Relaxed surfaces of Th2NiC2 (I4/mmm)

Miller indices refer to the conventional cell with roughly a = 3.8 Å, c = 12.4 Å. A slab's termination, or an adsorbate's site, needn't be the most stable one. Unless it was free, the lattice is the bulk crystal's, which may come from another functional.

A (110) slab (6 C, 3 Ni and 6 Th atoms), relaxed in RPBE:
15
Lattice="5.3611 0 0 -2.6806 6.2003 0 0 0 20.9811" pbc="T T F"
Th 2.681 1.864 7.906
C 0 1.96 7.911
C 2.681 4.241 7.911
Th 0 4.337 7.906
Ni 0 0 7.96
Ni 2.681 0 10.491
Th 0 1.785 10.491
C 2.681 1.949 10.491
C 0 4.251 10.491
Th 2.681 4.415 10.491
Ni 0 0 13.021
Th 2.681 1.864 13.075
C 0 1.96 13.071
C 2.681 4.241 13.071
Th 0 4.337 13.075

A (110) slab with N added as an adsorbate (6 C, 1 N, 3 Ni and 6 Th atoms), relaxed in RPBE with the first 10 atoms held:
16
Lattice="5.3611 0 0 -2.6806 6.2003 0 0 0 20.9811" pbc="T T F"
Ni 0 0 6.71
Th 2.681 1.864 6.656
C 0 1.96 6.661
C 2.681 4.241 6.661
Th 0 4.337 6.656
Ni 2.681 0 9.241
Th 0 1.785 9.241
C 2.681 1.949 9.241
C 0 4.251 9.241
Th 2.681 4.415 9.241
Ni 5.254 0.054 11.658
Th 2.638 1.767 11.799
C -0.087 1.966 11.783
Th -0.025 4.262 11.948
C 2.635 4.359 11.857
N 2.21 3.748 12.973

A (110) slab with N added as an adsorbate (6 C, 1 N, 3 Ni and 6 Th atoms), relaxed in RPBE with the first 10 atoms held:
16
Lattice="5.3611 0 0 -2.6806 6.2003 0 0 0 20.9811" pbc="T T F"
Ni 0 0 6.71
Th 2.681 1.864 6.656
C 0 1.96 6.661
C 2.681 4.241 6.661
Th 0 4.337 6.656
Ni 2.681 0 9.241
Th 0 1.785 9.241
C 2.681 1.949 9.241
C 0 4.251 9.241
Th 2.681 4.415 9.241
Th 0 4.589 11.721
Th 2.681 1.803 11.799
C 2.681 4.021 11.822
N 0 2.331 11.868
C 0 1.2 12.469
Ni 2.681 5.702 12.479
